Relaxed structures from a DFT study of Re at the Σ13 (431)[-111] symmetric tilt grain boundary in bcc Mo

They can include metastable forms and reference structures, such as a clean host or a free molecule. Learned potentials proposed many of the starting structures, and made any amorphous part.

A periodic cell (Mo159Re), relaxed in r2SCAN with the first 24 atoms held:
160
Lattice="10.9146 0 0 -4.5478 9.2756 0 0 0 25.2111" pbc="T T T"
Mo 1.447 1.663 0.618
Mo 4.175 1.663 0.618
Mo 6.904 1.663 0.618
Mo 9.633 1.663 0.618
Mo -2.049 4.208 0.898
Mo 0.68 4.208 0.898
Mo 3.409 4.208 0.898
Mo 6.138 4.208 0.898
Mo -2.865 6.838 1.715
Mo -0.137 6.838 1.715
Mo 2.592 6.838 1.715
Mo 5.321 6.838 1.715
Mo -0.591 2.2 23.496
Mo 2.138 2.2 23.496
Mo 4.866 2.2 23.496
Mo 7.595 2.2 23.496
Mo -4.323 8.845 24.313
Mo -1.594 8.845 24.313
Mo 1.135 8.845 24.313
Mo 3.864 8.845 24.313
Mo -0.827 6.301 24.593
Mo 1.902 6.301 24.593
Mo 4.63 6.301 24.593
Mo 7.359 6.301 24.593
Mo -3.894 9.241 2.33
Mo -1.165 9.241 2.33
Mo 1.563 9.241 2.33
Mo 4.292 9.241 2.331
Mo -0.268 2.514 2.943
Mo 2.461 2.514 2.943
Mo 5.189 2.513 2.943
Mo 7.917 2.514 2.942
Mo -1.126 4.971 3.456
Mo 1.602 4.971 3.456
Mo 4.331 4.972 3.456
Mo 7.06 4.971 3.456
Mo -2.057 7.471 4.159
Mo 0.671 7.472 4.162
Mo 3.4 7.472 4.162
Mo 6.129 7.472 4.162
Mo 1.576 0.7 4.774
Mo 4.305 0.699 4.775
Mo 7.033 0.7 4.776
Mo 9.761 0.7 4.774
Mo 0.653 3.202 5.377
Mo 3.381 3.203 5.376
Mo 6.11 3.202 5.377
Mo 8.839 3.201 5.378
Mo -0.228 5.686 5.971
Mo 2.499 5.687 5.971
Mo 5.228 5.685 5.972
Mo 7.958 5.686 5.971
Mo -3.894 8.194 6.633
Mo -1.165 8.196 6.64
Mo 1.565 8.195 6.64
Mo 4.293 8.195 6.639
Mo -0.224 1.404 7.231
Mo 2.502 1.406 7.23
Mo 5.231 1.408 7.23
Mo 7.96 1.406 7.231
Mo -1.15 3.907 7.834
Mo 1.58 3.909 7.834
Mo 4.307 3.914 7.834
Mo 7.035 3.909 7.836
Mo -2.061 6.407 8.45
Mo 0.667 6.407 8.452
Mo 3.395 6.41 8.453
Mo 6.125 6.412 8.451
Mo -0.262 8.908 9.147
Mo -2.99 8.911 9.155
Mo 2.464 8.912 9.15
Mo 5.195 8.912 9.151
Mo 0.691 2.101 9.659
Mo 3.423 2.095 9.658
Mo 6.15 2.096 9.663
Mo 8.88 2.097 9.665
Mo -0.219 4.638 10.289
Mo 2.499 4.638 10.297
Mo 5.225 4.64 10.293
Mo 7.959 4.642 10.285
Mo -1.244 7.039 10.897
Mo 1.481 7.048 10.9
Mo 4.21 7.05 10.899
Mo 6.937 7.042 10.893
Re 2.465 0.364 11.612
Mo 5.191 0.395 11.685
Mo 7.932 0.406 11.695
Mo 10.66 0.401 11.689
Mo -1.012 2.944 11.995
Mo 1.722 2.905 11.996
Mo 4.434 2.922 11.996
Mo 7.166 2.945 11.994
Mo -3.262 7.644 13.207
Mo 2.187 7.628 13.225
Mo 4.918 7.623 13.223
Mo -0.546 7.658 13.218
Mo -2.498 5.092 13.478
Mo 0.229 5.088 13.475
Mo 2.952 5.074 13.473
Mo 5.689 5.082 13.477
Mo 1.032 2.464 14.339
Mo 3.771 2.46 14.343
Mo 6.497 2.45 14.333
Mo 9.219 2.452 14.331
Mo 7.531 0.041 14.942
Mo 10.257 0.044 14.939
Mo 2.074 0.054 14.928
Mo 4.808 0.047 14.95
Mo -1.56 6.771 15.536
Mo 1.169 6.766 15.539
Mo 3.901 6.765 15.543
Mo 6.63 6.77 15.54
Mo -0.708 4.315 16.057
Mo 2.021 4.314 16.06
Mo 4.752 4.312 16.057
Mo 7.481 4.314 16.056
Mo 0.226 1.806 16.77
Mo 2.955 1.807 16.772
Mo 5.688 1.806 16.774
Mo 8.414 1.806 16.77
Mo -3.403 8.577 17.377
Mo -0.677 8.576 17.379
Mo 2.054 8.574 17.382
Mo 4.783 8.575 17.38
Mo -2.485 6.074 17.979
Mo 0.243 6.073 17.978
Mo 2.973 6.073 17.978
Mo 5.703 6.074 17.979
Mo -1.605 3.586 18.572
Mo 1.123 3.587 18.573
Mo 3.853 3.586 18.573
Mo 6.581 3.587 18.573
Mo 2.058 1.071 19.244
Mo 4.787 1.07 19.245
Mo 7.516 1.07 19.245
Mo 10.244 1.07 19.244
Mo -1.611 7.857 19.833
Mo 1.118 7.857 19.833
Mo 3.848 7.857 19.834
Mo 6.576 7.857 19.833
Mo -0.689 5.354 20.435
Mo 2.039 5.354 20.435
Mo 4.768 5.354 20.436
Mo 7.497 5.354 20.435
Mo 0.226 2.849 21.052
Mo 2.954 2.849 21.052
Mo 5.683 2.849 21.052
Mo 8.411 2.849 21.052
Mo 1.155 0.343 21.755
Mo 3.884 0.343 21.756
Mo 6.613 0.343 21.756
Mo 9.342 0.343 21.756
Mo -2.537 7.16 22.268
Mo 0.192 7.16 22.268
Mo 2.92 7.16 22.268
Mo 5.649 7.16 22.268
Mo -1.617 4.608 22.881
Mo 1.112 4.608 22.881
Mo 3.84 4.608 22.881
Mo 6.569 4.608 22.882

A slab (Mo159Re), relaxed in r2SCAN with the first 24 atoms held:
160
Lattice="10.9146 0 0 -4.5478 9.2756 0 0 0 36.94" pbc="T T F"
Mo -0.585 2.224 16.757
Mo 2.144 2.224 16.757
Mo 4.873 2.224 16.757
Mo 7.601 2.224 16.757
Mo -4.319 8.871 17.565
Mo -1.59 8.871 17.565
Mo 1.139 8.871 17.565
Mo 3.868 8.871 17.565
Mo -0.819 6.332 17.856
Mo 1.911 6.332 17.856
Mo 4.639 6.332 17.856
Mo 7.368 6.332 17.856
Mo 1.452 1.682 19.084
Mo 4.18 1.682 19.084
Mo 6.909 1.682 19.084
Mo 9.638 1.682 19.084
Mo -2.052 4.222 19.363
Mo 0.677 4.222 19.363
Mo 3.405 4.222 19.363
Mo 6.134 4.222 19.363
Mo -2.862 6.845 20.187
Mo -0.134 6.845 20.187
Mo 2.595 6.845 20.187
Mo 5.324 6.845 20.187
Mo -3.422 7.448 6.495
Mo -0.693 7.448 6.495
Mo 2.035 7.448 6.495
Mo 4.764 7.448 6.495
Mo 0.179 5.028 7.018
Mo 2.908 5.028 7.018
Mo 5.637 5.028 7.018
Mo 8.366 5.028 7.018
Mo 1.141 2.526 7.619
Mo 3.87 2.526 7.619
Mo 6.598 2.526 7.619
Mo 9.327 2.526 7.619
Mo 2.033 0.051 8.11
Mo 4.762 0.051 8.11
Mo 7.491 0.051 8.11
Mo 10.219 0.051 8.11
Mo -1.567 6.813 8.77
Mo 1.161 6.813 8.77
Mo 3.89 6.813 8.77
Mo 6.619 6.813 8.77
Mo -0.68 4.311 9.373
Mo 2.049 4.311 9.373
Mo 4.777 4.311 9.373
Mo 7.506 4.311 9.373
Mo 0.263 1.811 9.999
Mo 2.992 1.811 9.999
Mo 5.721 1.811 9.999
Mo 8.449 1.811 9.999
Mo -3.395 8.609 10.602
Mo -0.666 8.609 10.602
Mo 2.062 8.609 10.602
Mo 4.791 8.609 10.602
Mo -2.493 6.097 11.257
Mo 0.236 6.097 11.257
Mo 2.965 6.097 11.257
Mo 5.694 6.097 11.257
Mo -1.598 3.587 11.85
Mo 1.131 3.587 11.85
Mo 3.86 3.587 11.85
Mo 6.588 3.587 11.849
Mo 2.063 1.083 12.499
Mo 4.792 1.083 12.499
Mo 7.52 1.083 12.498
Mo 10.249 1.083 12.499
Mo -1.614 7.886 13.09
Mo 1.115 7.886 13.09
Mo 3.844 7.886 13.09
Mo 6.572 7.886 13.09
Mo -0.674 5.379 13.701
Mo 2.054 5.379 13.701
Mo 4.783 5.379 13.701
Mo 7.511 5.379 13.701
Mo 0.237 2.873 14.312
Mo 2.965 2.873 14.312
Mo 5.694 2.873 14.312
Mo 8.422 2.873 14.312
Mo 1.164 0.369 15.008
Mo 3.892 0.369 15.008
Mo 6.621 0.369 15.008
Mo 9.35 0.369 15.008
Mo -2.529 7.183 15.521
Mo 0.199 7.182 15.522
Mo 2.928 7.182 15.521
Mo 5.657 7.182 15.521
Mo -1.609 4.631 16.149
Mo 1.12 4.632 16.149
Mo 3.849 4.631 16.149
Mo 6.577 4.632 16.149
Mo -3.889 9.255 20.792
Mo -1.161 9.256 20.793
Mo 1.568 9.255 20.792
Mo 4.297 9.255 20.792
Mo -0.262 2.532 21.416
Mo 2.467 2.532 21.416
Mo 5.195 2.533 21.416
Mo 7.924 2.533 21.416
Mo -1.114 4.992 21.932
Mo 1.615 4.99 21.929
Mo 4.343 4.992 21.931
Mo 7.071 4.991 21.931
Mo -2.044 7.497 22.629
Mo 0.686 7.498 22.627
Mo 3.415 7.497 22.628
Mo 6.143 7.497 22.63
Mo 1.592 0.728 23.239
Mo 4.321 0.728 23.237
Mo 7.05 0.728 23.236
Mo 9.781 0.728 23.237
Mo 0.655 3.232 23.849
Mo 3.382 3.234 23.85
Mo 6.111 3.235 23.849
Mo 8.839 3.232 23.85
Mo -0.219 5.702 24.434
Mo 2.512 5.705 24.439
Mo 5.241 5.705 24.443
Mo 7.969 5.706 24.443
Mo -3.877 8.209 25.093
Mo -1.15 8.21 25.088
Mo 1.578 8.211 25.085
Mo 4.31 8.211 25.089
Mo -0.223 1.446 25.685
Mo 2.505 1.443 25.685
Mo 5.233 1.445 25.681
Mo 7.965 1.449 25.679
Mo -1.125 3.958 26.34
Mo 1.605 3.958 26.345
Mo 4.33 3.956 26.343
Mo 7.061 3.958 26.341
Mo -2.014 6.436 26.946
Mo 0.709 6.432 26.926
Mo 3.448 6.431 26.932
Mo 6.168 6.435 26.948
Mo -2.958 8.931 27.571
Mo -0.236 8.939 27.564
Mo 2.5 8.938 27.555
Mo 5.226 8.932 27.568
Mo 0.704 2.161 28.174
Mo 3.433 2.157 28.175
Mo 6.159 2.155 28.171
Mo 8.889 2.161 28.172
Mo -0.234 4.684 28.833
Mo 5.208 4.673 28.835
Mo 7.944 4.677 28.834
Mo 2.478 4.686 28.859
Re 1.596 7.163 29.231
Mo 4.302 7.136 29.328
Mo 7.047 7.148 29.328
Mo -1.122 7.156 29.332
Mo 5.18 0.349 29.925
Mo 2.452 0.374 29.921
Mo 7.893 0.354 29.915
Mo 10.625 0.365 29.923
Mo -1.163 2.784 30.44
Mo 1.576 2.787 30.45
Mo 4.303 2.793 30.446
Mo 7.023 2.782 30.444

A slab (Mo159Re), relaxed in r2SCAN with the first 24 atoms held:
160
Lattice="10.9146 0 0 -4.5478 9.2756 0 0 0 36.94" pbc="T T F"
Mo -0.585 2.224 16.757
Mo 2.144 2.224 16.757
Mo 4.873 2.224 16.757
Mo 7.601 2.224 16.757
Mo -4.319 8.871 17.565
Mo -1.59 8.871 17.565
Mo 1.139 8.871 17.565
Mo 3.868 8.871 17.565
Mo -0.819 6.332 17.856
Mo 1.911 6.332 17.856
Mo 4.639 6.332 17.856
Mo 7.368 6.332 17.856
Mo 1.452 1.682 19.084
Mo 4.18 1.682 19.084
Mo 6.909 1.682 19.084
Mo 9.638 1.682 19.084
Mo -2.052 4.222 19.363
Mo 0.677 4.222 19.363
Mo 3.405 4.222 19.363
Mo 6.134 4.222 19.363
Mo -2.862 6.845 20.187
Mo -0.134 6.845 20.187
Mo 2.595 6.845 20.187
Mo 5.324 6.845 20.187
Mo -3.422 7.448 6.495
Mo -0.693 7.448 6.495
Mo 2.035 7.448 6.495
Mo 4.764 7.448 6.495
Mo 0.18 5.028 7.018
Mo 2.908 5.028 7.018
Mo 5.637 5.028 7.018
Mo 8.366 5.028 7.018
Mo 1.141 2.526 7.618
Mo 3.87 2.526 7.618
Mo 6.598 2.526 7.618
Mo 9.327 2.526 7.618
Mo 2.033 0.052 8.11
Mo 4.762 0.052 8.11
Mo 7.49 0.051 8.11
Mo 10.219 0.052 8.11
Mo -1.567 6.813 8.77
Mo 1.161 6.813 8.77
Mo 3.89 6.813 8.77
Mo 6.619 6.813 8.77
Mo -0.68 4.311 9.372
Mo 2.048 4.311 9.372
Mo 4.777 4.311 9.372
Mo 7.506 4.311 9.372
Mo 0.263 1.812 9.999
Mo 2.992 1.812 9.999
Mo 5.72 1.812 9.999
Mo 8.449 1.812 9.999
Mo -3.395 8.609 10.602
Mo -0.666 8.609 10.602
Mo 2.062 8.609 10.602
Mo 4.791 8.609 10.602
Mo -2.493 6.097 11.257
Mo 0.236 6.097 11.257
Mo 2.965 6.097 11.257
Mo 5.693 6.097 11.257
Mo -1.598 3.587 11.849
Mo 1.131 3.587 11.849
Mo 3.859 3.587 11.849
Mo 6.588 3.587 11.849
Mo 2.063 1.083 12.498
Mo 4.792 1.083 12.498
Mo 7.52 1.083 12.498
Mo 10.249 1.083 12.498
Mo -1.614 7.886 13.09
Mo 1.115 7.886 13.09
Mo 3.844 7.886 13.09
Mo 6.572 7.886 13.09
Mo -0.675 5.379 13.701
Mo 2.054 5.379 13.701
Mo 4.783 5.379 13.701
Mo 7.511 5.379 13.701
Mo 0.237 2.873 14.312
Mo 2.965 2.873 14.312
Mo 5.694 2.873 14.312
Mo 8.422 2.873 14.312
Mo 1.164 0.369 15.008
Mo 3.892 0.369 15.008
Mo 6.621 0.369 15.008
Mo 9.35 0.369 15.008
Mo -2.529 7.182 15.521
Mo 0.199 7.182 15.521
Mo 2.928 7.183 15.521
Mo 5.657 7.182 15.521
Mo -1.609 4.631 16.149
Mo 1.12 4.632 16.149
Mo 3.848 4.631 16.148
Mo 6.577 4.632 16.149
Mo -3.889 9.255 20.793
Mo -1.16 9.255 20.793
Mo 1.568 9.256 20.793
Mo 4.297 9.256 20.793
Mo -0.262 2.532 21.416
Mo 2.467 2.531 21.415
Mo 5.195 2.532 21.416
Mo 7.924 2.532 21.416
Mo -1.116 4.992 21.93
Mo 1.614 4.991 21.93
Mo 4.342 4.991 21.93
Mo 7.071 4.992 21.93
Mo -2.042 7.496 22.63
Mo 0.685 7.497 22.63
Mo 3.414 7.497 22.628
Mo 6.144 7.497 22.629
Mo 1.593 0.726 23.238
Mo 4.321 0.727 23.239
Mo 7.049 0.728 23.239
Mo 9.778 0.726 23.238
Mo 0.652 3.232 23.843
Mo 3.382 3.234 23.849
Mo 6.111 3.234 23.85
Mo 8.839 3.233 23.848
Mo -0.215 5.704 24.441
Mo 2.511 5.706 24.439
Mo 5.241 5.707 24.439
Mo 7.97 5.706 24.441
Mo -3.876 8.21 25.091
Mo -1.147 8.208 25.094
Mo 1.581 8.21 25.09
Mo 4.31 8.213 25.089
Mo -0.223 1.447 25.682
Mo 2.503 1.443 25.682
Mo 5.232 1.444 25.684
Mo 7.961 1.445 25.684
Mo -1.124 3.957 26.339
Mo 1.608 3.958 26.338
Mo 4.329 3.957 26.336
Mo 7.058 3.958 26.338
Mo -2.016 6.434 26.944
Mo 0.715 6.433 26.942
Mo 3.446 6.439 26.933
Mo 6.169 6.437 26.94
Mo -2.961 8.935 27.57
Mo -0.228 8.93 27.571
Mo 2.496 8.932 27.569
Mo 5.227 8.935 27.569
Mo 0.698 2.164 28.168
Mo 3.429 2.156 28.167
Mo 6.156 2.159 28.17
Mo 8.884 2.16 28.171
Mo -0.247 4.676 28.832
Re 2.47 4.671 28.801
Mo 5.195 4.671 28.822
Mo 7.936 4.676 28.828
Mo 1.594 7.111 29.318
Mo 4.308 7.136 29.319
Mo 7.036 7.147 29.323
Mo -1.14 7.151 29.322
Mo 2.443 0.381 29.922
Mo 5.174 0.381 29.924
Mo 7.896 0.367 29.918
Mo 10.638 0.378 29.921
Mo -1.158 2.801 30.442
Mo 1.576 2.845 30.424
Mo 4.295 2.815 30.432
Mo 7.022 2.801 30.442

A slab (Mo159Re), relaxed in r2SCAN with the first 24 atoms held:
160
Lattice="10.9146 0 0 -4.5478 9.2756 0 0 0 36.94" pbc="T T F"
Mo -0.585 2.224 16.757
Mo 2.144 2.224 16.757
Mo 4.873 2.224 16.757
Mo 7.601 2.224 16.757
Mo -4.319 8.871 17.565
Mo -1.59 8.871 17.565
Mo 1.139 8.871 17.565
Mo 3.868 8.871 17.565
Mo -0.819 6.332 17.856
Mo 1.911 6.332 17.856
Mo 4.639 6.332 17.856
Mo 7.368 6.332 17.856
Mo 1.452 1.682 19.084
Mo 4.18 1.682 19.084
Mo 6.909 1.682 19.084
Mo 9.638 1.682 19.084
Mo -2.052 4.222 19.363
Mo 0.677 4.222 19.363
Mo 3.405 4.222 19.363
Mo 6.134 4.222 19.363
Mo -2.862 6.845 20.187
Mo -0.134 6.845 20.187
Mo 2.595 6.845 20.187
Mo 5.324 6.845 20.187
Mo -3.431 7.436 6.494
Mo -0.702 7.436 6.494
Mo 2.027 7.436 6.494
Mo 4.755 7.436 6.494
Mo 0.171 5.016 7.018
Mo 2.9 5.016 7.018
Mo 5.629 5.016 7.018
Mo 8.357 5.016 7.018
Mo 1.133 2.515 7.618
Mo 3.862 2.515 7.618
Mo 6.591 2.515 7.618
Mo 9.319 2.515 7.618
Mo 2.026 0.041 8.109
Mo 4.755 0.041 8.109
Mo 7.483 0.041 8.109
Mo 10.212 0.041 8.109
Mo -1.574 6.803 8.769
Mo 1.154 6.803 8.769
Mo 3.883 6.803 8.769
Mo 6.612 6.803 8.769
Mo -0.687 4.301 9.372
Mo 2.042 4.301 9.372
Mo 4.771 4.301 9.372
Mo 7.499 4.301 9.372
Mo 0.257 1.802 9.999
Mo 2.986 1.802 9.999
Mo 5.714 1.802 9.999
Mo 8.443 1.802 9.998
Mo -3.401 8.601 10.602
Mo -0.672 8.601 10.602
Mo 2.057 8.601 10.602
Mo 4.785 8.601 10.602
Mo -2.498 6.089 11.256
Mo 0.231 6.089 11.256
Mo 2.96 6.089 11.256
Mo 5.688 6.089 11.256
Mo -1.602 3.58 11.849
Mo 1.126 3.58 11.849
Mo 3.855 3.58 11.849
Mo 6.583 3.58 11.849
Mo 2.059 1.077 12.498
Mo 4.787 1.077 12.498
Mo 7.516 1.077 12.498
Mo 10.245 1.077 12.498
Mo -1.618 7.88 13.09
Mo 1.111 7.88 13.09
Mo 3.84 7.88 13.09
Mo 6.568 7.88 13.09
Mo -0.678 5.375 13.7
Mo 2.051 5.375 13.7
Mo 4.779 5.375 13.7
Mo 7.508 5.375 13.7
Mo 0.234 2.87 14.312
Mo 2.963 2.87 14.312
Mo 5.691 2.87 14.312
Mo 8.42 2.87 14.312
Mo 1.161 0.366 15.008
Mo 3.89 0.366 15.008
Mo 6.619 0.366 15.008
Mo 9.347 0.366 15.008
Mo -2.531 7.18 15.521
Mo 0.197 7.18 15.521
Mo 2.926 7.18 15.521
Mo 5.655 7.18 15.521
Mo -1.61 4.63 16.149
Mo 1.119 4.63 16.149
Mo 3.847 4.63 16.148
Mo 6.576 4.63 16.149
Mo -3.89 9.253 20.792
Mo -1.161 9.254 20.793
Mo 1.567 9.254 20.793
Mo 4.296 9.254 20.793
Mo -0.263 2.53 21.416
Mo 2.465 2.53 21.416
Mo 5.194 2.529 21.416
Mo 7.923 2.529 21.416
Mo -1.117 4.988 21.931
Mo 1.612 4.988 21.93
Mo 4.341 4.988 21.931
Mo 7.069 4.987 21.931
Mo -2.044 7.491 22.628
Mo 0.684 7.492 22.629
Mo 3.412 7.491 22.63
Mo 6.141 7.493 22.63
Mo 1.59 0.723 23.237
Mo 4.319 0.722 23.239
Mo 7.047 0.722 23.239
Mo 9.774 0.722 23.237
Mo 0.651 3.228 23.849
Mo 3.379 3.228 23.848
Mo 6.11 3.227 23.849
Mo 8.836 3.227 23.851
Mo -0.22 5.698 24.441
Mo 2.508 5.7 24.442
Mo 5.237 5.696 24.442
Mo 7.966 5.698 24.442
Mo -3.884 8.198 25.085
Mo -1.152 8.201 25.088
Mo 1.577 8.202 25.092
Mo 4.304 8.202 25.092
Mo -0.229 1.436 25.682
Mo 2.499 1.436 25.68
Mo 5.229 1.438 25.683
Mo 7.957 1.436 25.686
Mo -1.132 3.945 26.341
Mo 1.599 3.946 26.338
Mo 7.057 3.948 26.344
Mo 4.329 3.953 26.336
Mo -2.017 6.423 26.944
Mo 0.705 6.421 26.945
Mo 3.439 6.425 26.944
Mo 6.165 6.425 26.944
Mo -2.97 8.921 27.548
Mo -0.231 8.92 27.562
Mo 2.491 8.922 27.573
Mo 5.223 8.926 27.569
Mo 6.152 2.145 28.174
Mo 8.88 2.144 28.177
Mo 0.687 2.155 28.168
Mo 3.428 2.156 28.162
Mo -0.246 4.656 28.835
Mo 2.478 4.659 28.836
Mo 5.211 4.667 28.837
Mo 7.936 4.663 28.837
Mo -1.142 7.147 29.335
Mo 1.582 7.131 29.32
Mo 4.319 7.14 29.327
Mo 7.054 7.153 29.317
Re 2.442 0.381 29.837
Mo 5.148 0.344 29.931
Mo 7.897 0.357 29.926
Mo 10.643 0.371 29.936
Mo 4.276 2.762 30.437
Mo 7.012 2.769 30.444
Mo -1.151 2.774 30.452
Mo 1.562 2.756 30.464

A slab (Mo159Re), relaxed in r2SCAN with the first 24 atoms held:
160
Lattice="10.9146 0 0 -4.5478 9.2756 0 0 0 36.94" pbc="T T F"
Mo -0.585 2.224 16.757
Mo 2.144 2.224 16.757
Mo 4.873 2.224 16.757
Mo 7.601 2.224 16.757
Mo -4.319 8.871 17.565
Mo -1.59 8.871 17.565
Mo 1.139 8.871 17.565
Mo 3.868 8.871 17.565
Mo -0.819 6.332 17.856
Mo 1.911 6.332 17.856
Mo 4.639 6.332 17.856
Mo 7.368 6.332 17.856
Mo 1.452 1.682 19.084
Mo 4.18 1.682 19.084
Mo 6.909 1.682 19.084
Mo 9.638 1.682 19.084
Mo -2.052 4.222 19.363
Mo 0.677 4.222 19.363
Mo 3.405 4.222 19.363
Mo 6.134 4.222 19.363
Mo -2.862 6.845 20.187
Mo -0.134 6.845 20.187
Mo 2.595 6.845 20.187
Mo 5.324 6.845 20.187
Mo -3.422 7.448 6.495
Mo -0.693 7.448 6.495
Mo 2.035 7.448 6.495
Mo 4.764 7.448 6.495
Mo 0.179 5.029 7.018
Mo 2.908 5.029 7.018
Mo 5.637 5.029 7.018
Mo 8.365 5.029 7.018
Mo 1.141 2.527 7.618
Mo 3.87 2.527 7.618
Mo 6.598 2.527 7.618
Mo 9.327 2.527 7.618
Mo 2.033 0.052 8.11
Mo 4.762 0.052 8.11
Mo 7.49 0.052 8.11
Mo 10.219 0.052 8.11
Mo -1.568 6.813 8.769
Mo 1.161 6.813 8.769
Mo 3.89 6.813 8.769
Mo 6.619 6.813 8.769
Mo -0.68 4.311 9.372
Mo 2.048 4.311 9.372
Mo 4.777 4.311 9.372
Mo 7.506 4.311 9.372
Mo 0.263 1.812 9.998
Mo 2.992 1.812 9.998
Mo 5.72 1.812 9.998
Mo 8.449 1.812 9.998
Mo -3.395 8.609 10.602
Mo -0.667 8.609 10.602
Mo 2.062 8.609 10.602
Mo 4.791 8.609 10.602
Mo -2.493 6.097 11.256
Mo 0.236 6.097 11.256
Mo 2.965 6.097 11.256
Mo 5.693 6.097 11.256
Mo -1.598 3.587 11.849
Mo 1.131 3.587 11.849
Mo 3.859 3.587 11.849
Mo 6.588 3.587 11.849
Mo 2.063 1.083 12.498
Mo 4.792 1.083 12.498
Mo 7.52 1.083 12.498
Mo 10.249 1.083 12.498
Mo -1.614 7.886 13.09
Mo 1.115 7.886 13.09
Mo 3.844 7.886 13.09
Mo 6.572 7.886 13.09
Mo -0.675 5.38 13.7
Mo 2.054 5.379 13.7
Mo 4.783 5.379 13.7
Mo 7.511 5.38 13.701
Mo 0.236 2.874 14.312
Mo 2.965 2.874 14.312
Mo 5.694 2.874 14.312
Mo 8.423 2.874 14.312
Mo 1.164 0.369 15.008
Mo 3.892 0.369 15.008
Mo 6.621 0.369 15.008
Mo 9.35 0.369 15.008
Mo -2.529 7.183 15.521
Mo 0.199 7.182 15.521
Mo 2.928 7.182 15.521
Mo 5.657 7.183 15.521
Mo -1.609 4.632 16.149
Mo 1.12 4.632 16.148
Mo 3.848 4.632 16.148
Mo 6.577 4.632 16.148
Mo -3.89 9.256 20.794
Mo -1.16 9.255 20.792
Mo 1.568 9.255 20.793
Mo 4.297 9.255 20.791
Mo -0.263 2.532 21.415
Mo 2.466 2.532 21.416
Mo 5.195 2.533 21.416
Mo 7.923 2.532 21.416
Mo -1.116 4.992 21.931
Mo 1.613 4.992 21.931
Mo 4.342 4.991 21.931
Mo 7.07 4.992 21.931
Mo -2.044 7.497 22.63
Mo 0.685 7.496 22.629
Mo 3.414 7.497 22.63
Mo 6.142 7.496 22.629
Mo 1.592 0.727 23.236
Mo 4.321 0.727 23.238
Mo 7.048 0.727 23.237
Mo 9.777 0.728 23.239
Mo 0.653 3.234 23.846
Mo 3.382 3.234 23.849
Mo 8.837 3.234 23.849
Mo 6.111 3.234 23.851
Mo -0.218 5.706 24.441
Mo 2.511 5.706 24.441
Mo 5.24 5.706 24.442
Mo 7.968 5.706 24.441
Mo -3.879 8.208 25.09
Mo -1.15 8.21 25.09
Mo 1.579 8.212 25.091
Mo 4.306 8.21 25.091
Mo -0.23 1.441 25.673
Mo 2.504 1.444 25.679
Mo 5.231 1.446 25.686
Mo 7.959 1.447 25.688
Mo -1.129 3.958 26.337
Mo 1.6 3.958 26.337
Mo 4.329 3.959 26.341
Mo 7.057 3.957 26.341
Mo -2.016 6.432 26.942
Mo 0.714 6.435 26.942
Mo 3.439 6.438 26.939
Mo 6.17 6.435 26.943
Mo -2.96 8.931 27.565
Mo -0.234 8.936 27.568
Mo 2.496 8.939 27.571
Mo 5.223 8.932 27.565
Mo 0.69 2.153 28.146
Mo 3.433 2.16 28.163
Mo 6.156 2.164 28.179
Mo 8.888 2.164 28.174
Mo -0.247 4.673 28.84
Mo 2.481 4.683 28.843
Mo 5.203 4.673 28.836
Mo 7.942 4.665 28.836
Mo -1.143 7.146 29.321
Mo 1.592 7.151 29.318
Mo 4.32 7.153 29.319
Mo 7.049 7.154 29.323
Mo 2.458 0.369 29.926
Mo 5.161 0.387 29.924
Mo 7.913 0.387 29.925
Mo 10.629 0.385 29.92
Re 1.574 2.774 30.363
Mo 7.036 2.797 30.448
Mo -1.108 2.802 30.468
Mo 4.272 2.798 30.457
